Relaxed structures: Pm-3m TmTl(100) on P63/mmc YSF(10-10)

10 cells of TmTl(100) on 2 of YSF(10-10), with [012] along [1-210]; the film is strained by +0.8% and −2.9% in the plane and +2.4% along its normal. The learned potential PET-MAD placed the film on the substrate, for up to three pairs of terminations. DFT then relaxed up to 6 Å on each side of the interface, with the rest of the substrate held and the rest of the film rigid, and the same atoms of each slab alone.

The interface (48 F, 48 S, 40 Tl, 40 Tm and 48 Y atoms), relaxed in r2SCAN+rVV10:
224
Lattice="8.0533 0 0 0 16.708 0 0 0 50.4" pbc="T T F"
F 2.008 4.375 7.101
F 6.035 4.375 7.101
S 0.001 1.467 7.658
S 4.028 1.467 7.658
Y 4.019 4.144 8.011
Y 8.046 4.144 8.011
S 0.004 6.968 7.962
S 4.03 6.968 7.962
Y 2.014 0.692 9.181
Y 6.04 0.692 9.181
Y 2.016 8.198 9.161
Y 6.042 8.198 9.161
F 2.014 12.564 9.21
F 6.04 12.564 9.21
F 2.017 3.252 9.361
F 6.043 3.252 9.361
S 0.004 15.524 10.087
S 4.031 15.524 10.087
F 0.003 4.552 10.176
F 4.029 4.552 10.176
S 0 9.873 10.186
S 4.027 9.873 10.186
Y -0.001 12.713 10.344
Y 4.026 12.713 10.344
Y 2.012 4.185 11.466
Y 6.039 4.185 11.466
S 2.015 6.934 11.504
S 6.042 6.934 11.504
F 2.017 13.079 11.556
F 6.044 13.079 11.556
S 2.013 1.499 11.733
S 6.04 1.499 11.733
F 4.025 4.122 12.537
F 8.052 4.122 12.537
Y 0.002 8.441 12.578
Y 4.029 8.441 12.578
F 0.002 12.199 12.552
F 4.029 12.199 12.552
Y 0.001 16.642 12.591
Y 4.027 16.642 12.591
F 2.013 4.177 13.773
F 6.04 4.177 13.773
S 2.013 9.796 13.773
S 6.04 9.796 13.773
Y 2.013 12.531 13.773
Y 6.04 12.531 13.773
S 2.013 15.266 13.773
S 6.04 15.266 13.773
S 0 1.442 14.935
S 4.027 1.442 14.935
Y 0 4.177 14.935
Y 4.027 4.177 14.935
S 0 6.912 14.935
S 4.027 6.912 14.935
F 0 12.531 14.935
F 4.027 12.531 14.935
Y 2.013 0 16.098
Y 6.04 0 16.098
F 2.013 4.177 16.098
F 6.04 4.177 16.098
Y 2.013 8.354 16.098
Y 6.04 8.354 16.098
F 2.013 12.531 16.098
F 6.04 12.531 16.098
F 0 4.177 17.26
F 4.027 4.177 17.26
S 0 9.796 17.26
S 4.027 9.796 17.26
Y 0 12.531 17.26
Y 4.027 12.531 17.26
S 0 15.266 17.26
S 4.027 15.266 17.26
S 2.013 1.442 18.423
S 6.04 1.442 18.423
Y 2.013 4.177 18.423
Y 6.04 4.177 18.423
S 2.013 6.912 18.423
S 6.04 6.912 18.423
F 2.013 12.531 18.423
F 6.04 12.531 18.423
Y 0 0 19.585
Y 4.027 0 19.585
F 0 4.177 19.585
F 4.027 4.177 19.585
Y 0 8.354 19.585
Y 4.027 8.354 19.585
F 0 12.531 19.585
F 4.027 12.531 19.585
F 2.013 4.177 20.747
F 6.04 4.177 20.747
S 2.013 9.796 20.747
S 6.04 9.796 20.747
Y 2.013 12.531 20.747
Y 6.04 12.531 20.747
S 2.013 15.266 20.747
S 6.04 15.266 20.747
S 0 1.442 21.91
S 4.027 1.442 21.91
Y 0 4.177 21.91
Y 4.027 4.177 21.91
S 0 6.912 21.91
S 4.027 6.912 21.91
F 0 12.531 21.91
F 4.027 12.531 21.91
Y 6.064 0.007 23.133
Y 1.984 8.364 23.127
Y 6.026 8.367 23.138
F 2.007 12.187 23.061
F 6.04 12.187 23.062
Y 2.034 16.698 23.108
F 1.783 4.144 23.246
F 6.364 4.154 23.306
Y 4.037 12.483 24.136
Y 8.033 12.468 24.131
F 4.076 4.151 24.219
S 0.029 15.203 24.2
S 4.055 15.219 24.228
S 3.988 9.763 24.313
S 8.026 9.731 24.395
F 2.019 12.937 25.279
F 6.02 12.911 25.315
S 2.149 1.415 25.427
F 0.053 4.112 25.417
S 1.915 6.83 25.38
S 5.884 6.857 25.384
S 6.134 1.41 25.503
Y 2.187 4.134 25.47
Y 5.981 4.157 25.554
F 4.026 12.046 26.41
F 8.036 12.13 26.395
Y 0.181 16.589 26.565
Y 4.133 16.61 26.602
F 4.082 4.055 26.749
Y 7.932 8.149 26.72
Y 3.837 8.287 26.668
Y 2.005 12.48 27.383
Y 6.039 12.467 27.513
F 1.799 4.175 27.76
S 6.241 15.28 27.917
S 5.854 9.642 28.008
S 1.847 9.807 28.047
S 2.178 15.159 27.975
F 3.926 12.651 28.717
F 0.123 12.335 28.766
Tm 3.826 3.975 28.923
Tm 0.19 4.582 29.172
Tm 6.439 1.181 29.323
Tm 2.044 0.695 29.542
Tm 5.57 7.135 29.494
Tm 0.122 14.415 29.675
Tm 4.422 14.73 29.746
Tm 2.085 7.673 29.753
Tm 7.655 10.294 29.825
Tm 3.934 10.626 29.785
Tl 5.949 4.003 31.261
Tl 6.045 12.527 31.298
Tl 1.001 2.67 31.443
Tl 4.346 0.815 31.541
Tl 2.856 5.428 31.469
Tl 7.732 7.342 31.57
Tl 7.409 16.263 31.724
Tl 2.472 13.995 31.79
Tl 4.59 8.729 31.854
Tl 1.559 10.802 31.901
Tm 3.486 3.096 33.405
Tm 0.446 5.009 33.415
Tm 5.192 6.229 33.436
Tm 6.883 9.863 33.397
Tm 5.22 15.012 33.399
Tm 1.892 16.611 33.351
Tm 6.821 1.88 33.514
Tm 2.084 8.184 33.481
Tm 3.888 11.707 33.481
Tm 0.15 13.191 33.459
Tl 4.426 0.73 35.406
Tl 1.205 2.401 35.406
Tl 6.037 4.072 35.406
Tl 2.816 5.742 35.406
Tl 7.648 7.413 35.406
Tl 4.426 9.084 35.406
Tl 1.205 10.755 35.406
Tl 6.037 12.425 35.406
Tl 2.816 14.096 35.406
Tl 7.648 15.767 35.406
Tm 6.842 1.565 37.304
Tm 3.621 3.236 37.304
Tm 0.4 4.907 37.304
Tm 5.232 6.578 37.304
Tm 2.01 8.248 37.304
Tm 6.842 9.919 37.304
Tm 3.621 11.59 37.304
Tm 0.4 13.261 37.304
Tm 5.232 14.932 37.304
Tm 2.01 16.602 37.304
Tl 4.428 0.733 39.297
Tl 1.207 2.404 39.297
Tl 6.039 4.075 39.297
Tl 2.817 5.746 39.297
Tl 7.649 7.416 39.297
Tl 4.428 9.087 39.297
Tl 1.207 10.758 39.297
Tl 6.039 12.429 39.297
Tl 2.817 14.1 39.297
Tl 7.649 15.77 39.297
Tm 6.842 1.565 41.204
Tm 3.621 3.236 41.204
Tm 0.4 4.906 41.204
Tm 5.232 6.577 41.204
Tm 2.01 8.248 41.204
Tm 6.842 9.919 41.204
Tm 3.621 11.59 41.204
Tm 0.4 13.261 41.204
Tm 5.232 14.931 41.204
Tm 2.01 16.602 41.204
Tl 4.429 0.727 43.007
Tl 1.208 2.398 43.007
Tl 6.04 4.069 43.007
Tl 2.818 5.739 43.007
Tl 7.65 7.41 43.007
Tl 4.429 9.081 43.007
Tl 1.208 10.752 43.007
Tl 6.04 12.423 43.007
Tl 2.818 14.094 43.007
Tl 7.65 15.764 43.007

The strained slab of Pm-3m TmTl(100) alone (40 Tl and 40 Tm atoms), relaxed in r2SCAN+rVV10:
80
Lattice="8.0533 0 0 0 16.708 0 0 0 26.88" pbc="T T F"
Tm 6.85 1.572 7.019
Tm 3.629 3.243 7.019
Tm 0.407 4.914 7.019
Tm 5.239 6.585 7.019
Tm 2.018 8.255 7.019
Tm 6.85 9.926 7.019
Tm 3.629 11.597 7.019
Tm 0.407 13.268 7.019
Tm 5.239 14.939 7.019
Tm 2.018 16.61 7.019
Tl 4.434 0.738 8.756
Tl 1.212 2.409 8.756
Tl 6.045 4.08 8.756
Tl 2.823 5.751 8.756
Tl 7.655 7.421 8.756
Tl 4.434 9.092 8.756
Tl 1.212 10.763 8.756
Tl 6.045 12.434 8.756
Tl 2.823 14.105 8.756
Tl 7.655 15.775 8.756
Tm 6.85 1.575 10.687
Tm 3.628 3.246 10.687
Tm 0.407 4.917 10.687
Tm 5.239 6.587 10.687
Tm 2.018 8.258 10.687
Tm 6.85 9.929 10.687
Tm 3.628 11.6 10.687
Tm 0.407 13.271 10.687
Tm 5.239 14.941 10.687
Tm 2.018 16.612 10.687
Tl 4.434 0.74 12.589
Tl 1.212 2.411 12.589
Tl 6.044 4.082 12.589
Tl 2.823 5.753 12.589
Tl 7.655 7.424 12.589
Tl 4.434 9.094 12.589
Tl 1.212 10.765 12.589
Tl 6.044 12.436 12.589
Tl 2.823 14.107 12.589
Tl 7.655 15.778 12.589
Tm 6.85 1.576 14.486
Tm 3.628 3.247 14.486
Tm 0.407 4.917 14.486
Tm 5.239 6.588 14.486
Tm 2.018 8.259 14.486
Tm 6.85 9.93 14.486
Tm 3.628 11.601 14.486
Tm 0.407 13.271 14.486
Tm 5.239 14.942 14.486
Tm 2.018 16.613 14.486
Tl 4.435 0.744 16.479
Tl 1.214 2.414 16.479
Tl 6.046 4.085 16.479
Tl 2.825 5.756 16.479
Tl 7.657 7.427 16.479
Tl 4.435 9.098 16.479
Tl 1.214 10.768 16.479
Tl 6.046 12.439 16.479
Tl 2.825 14.11 16.479
Tl 7.657 15.781 16.479
Tm 6.85 1.575 18.387
Tm 3.628 3.246 18.387
Tm 0.407 4.917 18.387
Tm 5.239 6.588 18.387
Tm 2.018 8.259 18.387
Tm 6.85 9.929 18.387
Tm 3.628 11.6 18.387
Tm 0.407 13.271 18.387
Tm 5.239 14.942 18.387
Tm 2.018 16.613 18.387
Tl 4.436 0.738 20.19
Tl 1.215 2.408 20.19
Tl 6.047 4.079 20.19
Tl 2.826 5.75 20.19
Tl 7.658 7.421 20.19
Tl 4.436 9.092 20.19
Tl 1.215 10.762 20.19
Tl 6.047 12.433 20.19
Tl 2.826 14.104 20.19
Tl 7.658 15.775 20.19

The interface (48 F, 48 S, 40 Tl, 40 Tm and 48 Y atoms), relaxed in r2SCAN+rVV10:
224
Lattice="8.0533 0 0 0 16.708 0 0 0 50.4" pbc="T T F"
F 2.008 4.375 6.589
F 6.035 4.375 6.589
S 0.001 1.467 7.145
S 4.028 1.467 7.145
S 0.004 6.968 7.449
S 4.03 6.968 7.449
Y 4.019 4.144 7.499
Y 8.046 4.144 7.499
Y 2.016 8.198 8.648
Y 6.042 8.198 8.648
Y 2.014 0.692 8.668
Y 6.04 0.692 8.668
F 2.014 12.564 8.697
F 6.04 12.564 8.697
F 2.017 3.252 8.849
F 6.043 3.252 8.849
S 0.004 15.524 9.574
S 4.031 15.524 9.574
F 0.003 4.552 9.663
F 4.029 4.552 9.663
S 0 9.873 9.674
S 4.027 9.873 9.674
Y -0.001 12.713 9.831
Y 4.026 12.713 9.831
Y 2.012 4.185 10.953
Y 6.039 4.185 10.953
S 2.015 6.934 10.991
S 6.042 6.934 10.991
F 2.017 13.079 11.043
F 6.044 13.079 11.043
S 2.013 1.499 11.22
S 6.04 1.499 11.22
F 4.025 4.122 12.024
F 8.052 4.122 12.024
F 0.002 12.199 12.039
F 4.029 12.199 12.039
Y 0.002 8.441 12.065
Y 4.029 8.441 12.065
Y 0.001 16.642 12.078
Y 4.027 16.642 12.078
F 2.013 4.177 13.26
F 6.04 4.177 13.26
S 2.013 9.796 13.26
S 6.04 9.796 13.26
Y 2.013 12.531 13.26
Y 6.04 12.531 13.26
S 2.013 15.266 13.26
S 6.04 15.266 13.26
S 0 1.442 14.423
S 4.027 1.442 14.423
Y 0 4.177 14.423
Y 4.027 4.177 14.423
S 0 6.912 14.423
S 4.027 6.912 14.423
F 0 12.531 14.423
F 4.027 12.531 14.423
Y 2.013 0 15.585
Y 6.04 0 15.585
F 2.013 4.177 15.585
F 6.04 4.177 15.585
Y 2.013 8.354 15.585
Y 6.04 8.354 15.585
F 2.013 12.531 15.585
F 6.04 12.531 15.585
F 0 4.177 16.747
F 4.027 4.177 16.747
S 0 9.796 16.747
S 4.027 9.796 16.747
Y 0 12.531 16.747
Y 4.027 12.531 16.747
S 0 15.266 16.747
S 4.027 15.266 16.747
S 2.013 1.442 17.91
S 6.04 1.442 17.91
Y 2.013 4.177 17.91
Y 6.04 4.177 17.91
S 2.013 6.912 17.91
S 6.04 6.912 17.91
F 2.013 12.531 17.91
F 6.04 12.531 17.91
Y 0 0 19.072
Y 4.027 0 19.072
F 0 4.177 19.072
F 4.027 4.177 19.072
Y 0 8.354 19.072
Y 4.027 8.354 19.072
F 0 12.531 19.072
F 4.027 12.531 19.072
F 2.013 4.177 20.235
F 6.04 4.177 20.235
S 2.013 9.796 20.235
S 6.04 9.796 20.235
Y 2.013 12.531 20.235
Y 6.04 12.531 20.235
S 2.013 15.266 20.235
S 6.04 15.266 20.235
S 0 1.442 21.397
S 4.027 1.442 21.397
Y 0 4.177 21.397
Y 4.027 4.177 21.397
S 0 6.912 21.397
S 4.027 6.912 21.397
F 0 12.531 21.397
F 4.027 12.531 21.397
Y 2.012 0.079 22.602
Y 6.035 0.08 22.603
F 2.012 3.821 22.606
F 6.041 3.818 22.605
Y 2.011 8.31 22.578
Y 6.044 8.311 22.576
F 2.012 12.4 22.592
F 6.043 12.388 22.595
S 4.028 9.823 23.546
F -0.001 4.676 23.599
F 4.027 4.668 23.598
S 0.001 9.813 23.608
Y 0 12.575 23.671
Y 4.03 12.574 23.679
S 4.021 15.321 23.727
S 8.049 15.316 23.715
Y 2.013 4.27 24.822
Y 6.036 4.268 24.82
F 2.031 12.991 24.884
F 6.032 13.023 24.884
S 1.998 1.494 24.98
S 6.023 1.493 24.983
S 2.038 7.036 25.033
S 6.026 7.035 25.031
F 4.048 11.833 25.769
F 8.047 11.933 25.789
F 4.024 4.124 25.926
F 8.049 4.129 25.926
Y 0.002 8.668 26.024
Y 4.038 8.768 25.99
Y 4.004 16.628 26.089
Y 8.037 16.622 26.067
Y 1.982 12.543 27.042
Y 6.041 12.538 27.043
S 1.983 15.303 27.192
S 6.023 15.322 27.21
S 2.008 9.828 27.321
S 6.062 9.817 27.337
F 4.004 12.798 27.943
F 8.042 12.811 28.004
Tl 2.813 1.497 30.116
Tl 7.665 3.22 30.144
Tl 6.045 16.501 30.122
Tl 4.43 4.881 30.164
Tl 1.222 6.579 30.167
Tl 6.053 8.266 30.185
Tl 2.8 9.928 30.267
Tl 1.263 14.894 30.251
Tl 7.649 11.506 30.444
Tl 4.452 13.281 30.482
Tm 5.236 2.361 31.943
Tm 0.395 0.705 31.965
Tm 2.021 4.037 31.994
Tm 6.856 5.707 31.976
Tm 3.636 7.393 31.99
Tm 0.399 9.01 32.106
Tm 5.203 10.699 32.126
Tm 2.013 12.408 32.138
Tm 6.892 14.105 32.122
Tm 3.654 15.795 32.102
Tl 2.814 1.574 33.907
Tl 7.642 3.201 33.88
Tl 4.445 4.869 33.878
Tl 1.228 6.51 33.905
Tl 6.03 8.164 33.907
Tl 2.815 9.856 33.925
Tl 7.647 11.543 33.942
Tl 1.228 14.956 33.913
Tl 6.071 16.631 33.901
Tl 4.447 13.256 33.956
Tm 0.41 0.702 35.815
Tm 5.242 2.373 35.815
Tm 2.02 4.044 35.815
Tm 6.852 5.715 35.815
Tm 3.631 7.385 35.815
Tm 0.41 9.056 35.815
Tm 5.242 10.727 35.815
Tm 2.02 12.398 35.815
Tm 6.852 14.069 35.815
Tm 3.631 15.739 35.815
Tl 2.826 1.538 37.713
Tl 7.658 3.208 37.713
Tl 4.436 4.879 37.713
Tl 1.215 6.55 37.713
Tl 6.047 8.221 37.713
Tl 2.826 9.892 37.713
Tl 7.658 11.562 37.713
Tl 4.436 13.233 37.713
Tl 1.215 14.904 37.713
Tl 6.047 16.575 37.713
Tm 0.409 0.7 39.681
Tm 5.241 2.371 39.681
Tm 2.02 4.042 39.681
Tm 6.851 5.713 39.681
Tm 3.63 7.384 39.681
Tm 0.409 9.054 39.681
Tm 5.241 10.725 39.681
Tm 2.02 12.396 39.681
Tm 6.851 14.067 39.681
Tm 3.63 15.738 39.681
Tl 2.824 1.534 41.756
Tl 7.656 3.205 41.756
Tl 4.435 4.875 41.756
Tl 1.214 6.546 41.756
Tl 6.046 8.217 41.756
Tl 2.824 9.888 41.756
Tl 7.656 11.559 41.756
Tl 4.435 13.229 41.756
Tl 1.214 14.9 41.756
Tl 6.046 16.571 41.756
Tm 0.408 0.692 43.599
Tm 5.24 2.363 43.599
Tm 2.019 4.034 43.599
Tm 6.851 5.705 43.599
Tm 3.629 7.375 43.599
Tm 0.408 9.046 43.599
Tm 5.24 10.717 43.599
Tm 2.019 12.388 43.599
Tm 6.851 14.059 43.599
Tm 3.629 15.729 43.599

The strained slab of Pm-3m TmTl(100) alone (40 Tl and 40 Tm atoms), relaxed in r2SCAN+rVV10:
80
Lattice="8.0533 0 0 0 16.708 0 0 0 26.88" pbc="T T F"
Tl 2.816 1.538 6.865
Tl 7.647 3.216 6.866
Tl 4.429 4.881 6.863
Tl 1.201 6.554 6.864
Tl 6.038 8.224 6.866
Tl 2.815 9.897 6.864
Tl 7.648 11.563 6.863
Tl 4.425 13.238 6.865
Tl 1.208 14.909 6.863
Tl 6.034 16.581 6.863
Tm 5.231 2.377 8.65
Tm 2.011 4.047 8.649
Tm 3.619 7.389 8.647
Tm 2.01 12.402 8.65
Tm 6.843 14.073 8.644
Tm 0.398 0.707 8.652
Tm 6.841 5.72 8.656
Tm 0.399 9.061 8.652
Tm 5.231 10.731 8.654
Tm 3.62 15.744 8.655
Tl 2.815 1.543 10.509
Tl 7.648 3.213 10.509
Tl 4.424 4.884 10.509
Tl 1.206 6.555 10.509
Tl 6.034 8.226 10.509
Tl 2.815 9.896 10.509
Tl 7.647 11.569 10.509
Tl 4.427 13.239 10.508
Tl 1.202 14.907 10.509
Tl 6.037 16.578 10.509
Tm 0.399 0.707 12.416
Tm 5.231 2.378 12.416
Tm 2.009 4.048 12.416
Tm 6.841 5.719 12.416
Tm 3.62 7.39 12.416
Tm 0.399 9.061 12.416
Tm 5.231 10.732 12.416
Tm 2.009 12.402 12.416
Tm 6.841 14.073 12.416
Tm 3.62 15.744 12.416
Tl 2.815 1.542 14.313
Tl 7.647 3.213 14.313
Tl 4.425 4.884 14.313
Tl 1.204 6.555 14.313
Tl 6.036 8.225 14.313
Tl 2.815 9.896 14.313
Tl 7.647 11.567 14.313
Tl 4.425 13.238 14.313
Tl 1.204 14.909 14.313
Tl 6.036 16.579 14.313
Tm 0.398 0.705 16.282
Tm 5.23 2.376 16.282
Tm 2.009 4.047 16.282
Tm 6.841 5.717 16.282
Tm 3.619 7.388 16.282
Tm 0.398 9.059 16.282
Tm 5.23 10.73 16.282
Tm 2.009 12.401 16.282
Tm 6.841 14.071 16.282
Tm 3.619 15.742 16.282
Tl 2.813 1.538 18.357
Tl 7.645 3.209 18.357
Tl 4.424 4.88 18.357
Tl 1.203 6.551 18.357
Tl 6.035 8.222 18.357
Tl 2.813 9.892 18.357
Tl 7.645 11.563 18.357
Tl 4.424 13.234 18.357
Tl 1.203 14.905 18.357
Tl 6.035 16.576 18.357
Tm 0.397 0.697 20.2
Tm 5.229 2.368 20.2
Tm 2.008 4.038 20.2
Tm 6.84 5.709 20.2
Tm 3.619 7.38 20.2
Tm 0.397 9.051 20.2
Tm 5.229 10.722 20.2
Tm 2.008 12.392 20.2
Tm 6.84 14.063 20.2
Tm 3.619 15.734 20.2
